Relaxed surfaces of YRh3B (Pm-3m)

Miller indices refer to the conventional cell with roughly a = 4.2 Å. A slab's termination, or an adsorbate's site, needn't be the most stable one. Unless it was free, the lattice is the bulk crystal's, which may come from another functional.

A (100) slab (3 B, 9 Rh and 3 Y atoms, net moment 1.2 μB), relaxed in r2SCAN+rVV10 with the first 5 atoms held:
15
Lattice="4.1624 0 0 0 4.1624 0 0 0 25.7061" pbc="T T F"
Y 0 0 11.812
Rh 2.081 2.081 11.812
Rh 2.081 0 13.894
Rh 0 2.081 13.894
B 2.081 2.081 13.894
Y 0 0 7.716
Rh 2.081 2.081 7.718
Rh 2.081 0 9.723
Rh 0 2.081 9.723
B 2.081 2.081 9.708
Y 0 0 15.992
Rh 2.081 2.081 15.973
Rh 2.081 0 17.941
Rh 0 2.081 17.941
B 2.081 2.081 18.131

A (111) slab (10 B, 30 Rh and 10 Y atoms, net moment 6 μB), relaxed in r2SCAN+rVV10:
50
Lattice="5.8866 0 0 0 10.1959 0 0 0 27.3159" pbc="T T F"
B 0 10.192 7.789
Y 0 3.407 8.836
Y 2.943 8.507 8.826
Rh 1.405 0.824 8.933
Rh 4.482 0.824 8.933
Rh 0 8.562 8.933
Rh 2.943 3.521 8.961
Rh 1.561 5.893 8.953
Rh 4.325 5.893 8.953
B 0 6.709 9.908
B 2.943 1.791 9.967
Rh 2.943 0.025 11.212
Rh 1.468 7.632 11.219
Rh 4.418 7.632 11.219
Y 0 0.002 11.265
Rh 1.465 2.57 11.257
Rh 4.421 2.57 11.257
Rh 0 5.074 11.263
Y 2.943 5.1 11.306
B 2.943 8.492 12.392
B 0 3.405 12.485
Rh 1.476 9.332 13.632
Rh 4.41 9.332 13.632
Rh 0 1.699 13.658
Y 2.943 1.699 13.658
Rh 1.476 4.262 13.684
Rh 4.41 4.262 13.684
Y 0 6.797 13.658
Rh 2.943 6.797 13.658
B 0 10.19 14.831
B 2.943 5.102 14.924
Y 2.943 8.494 16.01
Rh 1.465 0.829 16.059
Rh 4.421 0.829 16.059
Y 0 3.397 16.051
Rh 2.943 3.374 16.104
Rh 1.468 5.963 16.097
Rh 4.418 5.963 16.097
Rh 0 8.52 16.053
B 2.943 1.608 17.349
B 0 6.885 17.408
Rh 1.405 2.574 18.383
Rh 4.482 2.574 18.383
Rh 0 5.033 18.383
Rh 1.561 7.702 18.363
Rh 4.325 7.702 18.363
Rh 2.943 10.074 18.355
Y 2.943 5.088 18.49
Y 0 10.187 18.48
B 0 3.402 19.527

A (110) slab (8 B, 24 Rh and 8 Y atoms), relaxed in r2SCAN+rVV10:
40
Lattice="5.8866 0 0 0 8.3249 0 0 0 27.0732" pbc="T T F"
Rh 1.381 6.244 7.842
Rh 4.505 6.244 7.842
B 2.943 2.081 8.987
Y 0 0.035 9.146
Y 0 4.127 9.146
B 2.943 6.244 9.055
Rh 2.943 0.078 9.237
Rh 2.943 4.085 9.237
Rh 1.508 2.081 10.577
Rh 4.379 2.081 10.577
Rh 1.438 6.244 10.57
Rh 4.449 6.244 10.57
Rh 0 0.022 12.038
B 0 2.081 12.033
Rh 0 4.141 12.038
Y 2.943 0.002 12.078
Y 2.943 4.16 12.078
B 0 6.244 12.071
Rh 1.491 6.244 13.51
Rh 4.396 6.244 13.51
Rh 1.453 2.081 13.563
Rh 4.434 2.081 13.563
B 2.943 2.081 15.002
Y 0 4.164 14.995
Rh 2.943 4.184 15.035
B 2.943 6.244 15.04
Y 0 8.323 14.995
Rh 2.943 8.303 15.035
Rh 1.505 2.081 16.503
Rh 4.381 2.081 16.503
Rh 1.435 6.244 16.496
Rh 4.451 6.244 16.496
Rh 0 4.24 17.836
Rh 0 8.247 17.836
Y 2.943 4.197 17.927
Y 2.943 8.29 17.927
B 0 2.081 18.018
B 0 6.244 18.086
Rh 1.562 2.081 19.231
Rh 4.324 2.081 19.231

A (221) slab (16 B, 48 Rh and 16 Y atoms, net moment 6.5 μB), relaxed in r2SCAN+rVV10:
80
Lattice="5.8866 0 0 0 17.6597 0 0 0 26.3998" pbc="T T F"
Y 0 17.572 7.811
Rh 2.943 17.593 7.907
B 2.943 1.882 8.242
Rh 1.415 6.246 8.438
Rh 4.472 6.246 8.438
B 0 10.858 8.456
Rh 1.553 15.278 8.474
Rh 4.333 15.278 8.474
Y 0 3.847 9.019
Y 2.943 12.754 9.03
Rh 2.943 3.741 9.063
Rh 0 12.725 9.16
B 2.943 5.824 9.616
B 0 14.754 9.628
Rh 1.482 1.451 9.743
Rh 4.405 1.451 9.743
Rh 1.416 10.385 9.773
Rh 4.47 10.385 9.773
Y 0 7.873 10.328
Rh 2.943 7.845 10.361
Rh 0 16.698 10.488
Y 2.943 16.679 10.547
B 0 0.986 11.148
Rh 1.445 5.389 11.051
Rh 4.442 5.389 11.051
B 2.943 9.766 11.065
Rh 1.468 14.229 11.135
Rh 4.418 14.229 11.135
Rh 0 2.944 11.771
Y 2.943 2.928 11.802
Y 0 11.775 11.85
Rh 2.943 11.756 11.78
B 0 4.929 12.47
Rh 1.476 9.284 12.473
Rh 4.411 9.284 12.473
B 2.943 13.704 12.502
Rh 1.449 0.486 12.587
Rh 4.438 0.486 12.587
Rh 0 6.908 13.127
Y 2.943 6.874 13.13
Y 0 15.691 13.27
Rh 2.943 15.657 13.273
Rh 1.495 4.419 13.813
Rh 4.392 4.419 13.813
B 0 8.861 13.897
Rh 1.467 13.281 13.927
Rh 4.419 13.281 13.927
B 2.943 17.636 13.929
Y 2.943 10.79 14.55
Y 0 1.978 14.598
Rh 2.943 1.962 14.629
Rh 0 10.809 14.62
B 2.943 3.92 15.252
Rh 1.475 8.336 15.265
Rh 4.412 8.336 15.265
B 0 12.799 15.334
Rh 1.498 17.176 15.349
Rh 4.388 17.176 15.349
Y 0 5.886 15.853
Rh 2.943 5.867 15.912
Rh 0 14.72 16.039
Y 2.943 14.692 16.072
Rh 1.527 12.18 16.627
Rh 4.36 12.18 16.627
Rh 1.462 3.454 16.657
Rh 4.425 3.454 16.657
B 2.943 7.811 16.771
B 0 16.741 16.784
Rh 2.943 9.84 17.24
Rh 0 1.164 17.337
Y 2.943 1.058 17.381
Y 0 9.811 17.37
Rh 1.39 7.287 17.926
Rh 4.497 7.287 17.926
B 2.943 11.707 17.944
Rh 1.528 16.319 17.962
Rh 4.358 16.319 17.962
B 0 3.023 18.158
Rh 0 4.973 18.493
Y 2.943 4.994 18.589

A (211) slab (14 B, 42 Rh and 14 Y atoms, net moment 4.7 μB), relaxed in r2SCAN+rVV10:
70
Lattice="5.8866 0 0 0 14.4191 0 0 0 27.1952" pbc="T T F"
Rh 1.555 0.021 7.896
Rh 4.332 0.021 7.896
B 0 13.228 8.33
Y 0 2.383 8.497
Rh 2.943 2.273 8.614
B 0 5.999 8.568
Y 0 9.711 8.609
Rh 2.943 9.797 8.59
Rh 1.396 4.813 9.382
Rh 4.49 4.813 9.382
Rh 1.407 12.093 9.405
Rh 4.48 12.093 9.405
B 2.943 3.6 10.094
Rh 0 7.219 10.131
Y 2.943 7.226 10.051
Rh 0 0.016 10.232
B 2.943 10.917 10.192
Y 2.943 14.403 10.341
Rh 1.469 9.611 11
Rh 4.418 9.611 11
Rh 1.467 2.405 11.055
Rh 4.419 2.405 11.055
Rh 2.943 4.806 11.825
B 0 1.195 11.912
Y 0 4.817 11.868
B 0 8.439 11.883
Y 0 12.009 11.944
Rh 2.943 11.986 11.98
Rh 1.491 7.225 12.671
Rh 4.396 7.225 12.671
Rh 1.461 14.407 12.799
Rh 4.426 14.407 12.799
B 2.943 5.999 13.53
Rh 0 2.403 13.598
Y 2.943 2.403 13.598
Rh 0 9.613 13.598
Y 2.943 9.613 13.598
B 2.943 13.227 13.666
Rh 1.461 4.819 14.396
Rh 4.426 4.819 14.396
Rh 1.491 12 14.524
Rh 4.396 12 14.524
Rh 2.943 7.24 15.216
B 0 3.611 15.283
Y 0 7.216 15.251
B 0 10.786 15.312
Y 0 14.408 15.327
Rh 2.943 0 15.37
Rh 1.467 2.402 16.14
Rh 4.419 2.402 16.14
Rh 1.469 9.615 16.195
Rh 4.418 9.615 16.195
Y 2.943 4.823 16.854
Rh 0 4.79 16.963
B 2.943 8.308 17.003
B 2.943 1.206 17.101
Rh 0 12.007 17.064
Y 2.943 11.999 17.144
Rh 1.407 7.132 17.79
Rh 4.48 7.132 17.79
Rh 1.396 14.412 17.813
Rh 4.49 14.412 17.813
Rh 2.943 2.533 18.581
Rh 2.943 9.428 18.606
Y 0 9.515 18.586
B 0 13.227 18.627
Y 0 2.424 18.699
B 0 5.997 18.866
Rh 1.555 4.786 19.299
Rh 4.332 4.786 19.299

A (210) slab (6 B, 18 Rh and 6 Y atoms, net moment 3 μB), relaxed in r2SCAN+rVV10 with the first 13 atoms held:
30
Lattice="4.1624 0 0 0 9.3075 0 0 0 26.469" pbc="T T F"
Rh 2.081 0 11.373
Rh 0 4.654 11.373
B 2.081 4.654 11.373
Rh 2.081 2.792 12.304
Y 0 7.446 12.304
Rh 0 0.931 13.235
B 2.081 0.931 13.235
Rh 2.081 5.585 13.235
Y 0 3.723 14.165
Rh 2.081 8.377 14.165
Rh 2.081 1.862 15.096
Rh 0 6.515 15.096
B 2.081 6.515 15.096
Rh 2.081 7.383 7.828
Rh 2.081 1.035 8.721
Y 0 5.536 8.656
Rh 0 8.301 9.532
B 2.081 8.482 9.451
Rh 2.081 3.676 9.582
Y 0 1.848 10.436
Rh 2.081 6.499 10.42
Y 0 9.304 15.99
Rh 2.081 4.609 16.054
Rh 0 2.763 16.877
Rh 2.081 7.342 17.017
B 2.081 2.887 17.185
Rh 2.081 0.902 17.727
Y 0 5.551 17.788
Rh 0 8.434 18.57
B 2.081 8.403 18.755

A (310) slab (16 B, 48 Rh and 16 Y atoms, net moment 1.7 μB), relaxed in r2SCAN+rVV10:
80
Lattice="8.3249 0 0 0 13.1628 0 0 0 25.8302" pbc="T T F"
Rh 6.244 7.142 7.821
Rh 2.081 0.615 7.869
B 2.081 11.83 8.247
Y 0.03 5.328 8.448
Y 4.133 5.328 8.448
B 6.244 12.006 8.36
Rh 4.203 11.808 8.531
Rh 8.284 11.808 8.531
Rh 2.081 3.259 8.957
Rh 6.244 3.469 9.028
Rh 2.081 9.927 9.091
Rh 6.244 10.006 9.08
B 2.081 7.849 9.28
Y 4.209 1.313 9.576
Y 8.278 1.313 9.576
B 6.244 8.015 9.564
Rh 0.055 7.909 9.664
Rh 4.108 7.909 9.664
Rh 2.081 5.979 10.274
Rh 6.244 5.993 10.281
Rh 2.081 12.568 10.297
Rh 6.244 12.507 10.358
B 2.081 3.939 10.833
Rh 0.011 3.973 10.944
Rh 4.151 3.973 10.944
B 6.244 3.984 10.955
Y 0.007 10.516 10.983
Y 4.156 10.516 10.983
Rh 2.081 8.517 11.517
Rh 2.081 1.967 11.593
Rh 6.244 1.973 11.571
Rh 6.244 8.541 11.609
Rh 4.177 0.027 12.21
Rh 8.31 0.027 12.21
B 2.081 0.002 12.273
Y 0.009 6.588 12.268
Y 4.154 6.588 12.268
B 6.244 0.049 12.385
Rh 2.081 4.56 12.905
Rh 6.244 4.654 12.925
Rh 2.081 11.188 12.889
Rh 6.244 11.189 12.941
B 2.081 9.165 13.446
Y 4.171 2.626 13.563
Y 8.316 2.626 13.563
Rh 0.014 9.187 13.62
Rh 4.148 9.187 13.62
B 6.244 9.212 13.557
Rh 2.081 0.673 14.221
Rh 6.244 7.247 14.237
Rh 6.244 0.697 14.313
Rh 2.081 7.241 14.26
Y 4.169 11.861 14.847
Y 8.318 11.861 14.847
B 2.081 5.23 14.875
Rh 4.174 5.241 14.886
Rh 8.314 5.241 14.886
B 6.244 5.275 14.997
Rh 2.081 3.221 15.549
Rh 6.244 9.809 15.533
Rh 2.081 9.87 15.472
Rh 6.244 3.235 15.557
Rh 4.217 1.305 16.166
Rh 8.27 1.305 16.166
B 2.081 1.199 16.266
Y 0.046 7.901 16.254
Y 4.116 7.901 16.254
B 6.244 1.365 16.55
Rh 6.244 12.45 16.74
Rh 2.081 5.745 16.802
Rh 2.081 12.371 16.751
Rh 6.244 5.955 16.874
Rh 0.041 10.569 17.299
Rh 4.122 10.569 17.299
Y 4.192 3.886 17.383
Y 8.295 3.886 17.383
B 2.081 10.371 17.47
B 6.244 10.547 17.583
Rh 2.081 2.072 18.009
Rh 6.244 8.599 17.961

A (100) slab (12 B, 36 Rh and 12 Y atoms), relaxed in r2SCAN+rVV10:
60
Lattice="5.8866 0 0 0 11.7732 0 0 0 27.7873" pbc="T T F"
Rh 2.943 0.139 7.828
Rh 0 2.804 7.828
Y 2.943 2.981 7.889
Y 0 11.736 7.889
B 2.943 5.941 9.477
B 0 8.775 9.477
Rh 1.472 1.472 9.812
Rh 4.415 1.472 9.812
B 0 3.018 9.785
Rh 1.506 4.474 9.774
Rh 4.381 4.474 9.774
Rh 1.472 7.358 9.818
Rh 4.415 7.358 9.818
Rh 1.437 10.243 9.774
Rh 4.449 10.243 9.774
B 2.943 11.698 9.785
Y 2.943 2.975 11.834
Y 0 5.885 11.804
Rh 2.943 5.892 11.754
Rh 0 8.824 11.754
Y 2.943 8.831 11.804
Y 0 11.741 11.834
Rh 2.943 0.048 11.876
Rh 0 2.896 11.876
B 2.943 5.885 13.81
B 0 8.831 13.81
Rh 1.472 1.472 13.915
Rh 4.415 1.472 13.915
Rh 1.472 4.415 13.894
Rh 4.415 4.415 13.894
Rh 1.472 7.358 13.872
Rh 4.415 7.358 13.872
Rh 1.472 10.302 13.894
Rh 4.415 10.302 13.894
B 0 2.945 13.977
B 2.943 11.772 13.977
Rh 2.943 5.934 15.912
Rh 0 8.782 15.912
Rh 2.943 0.006 16.033
Rh 0 2.938 16.033
Y 2.943 2.945 15.983
Y 0 5.855 15.954
Y 2.943 8.862 15.954
Y 0 11.772 15.983
Rh 1.472 1.472 17.969
Rh 4.415 1.472 17.969
Rh 1.437 4.356 18.014
Rh 4.449 4.356 18.014
B 2.943 5.812 18.002
Rh 1.472 7.358 17.975
Rh 4.415 7.358 17.975
B 0 8.905 18.002
Rh 1.506 10.36 18.014
Rh 4.381 10.36 18.014
B 2.943 0.055 18.31
B 0 2.889 18.31
Y 0 5.849 19.898
Y 2.943 8.867 19.898
Rh 2.943 6.026 19.959
Rh 0 8.691 19.959
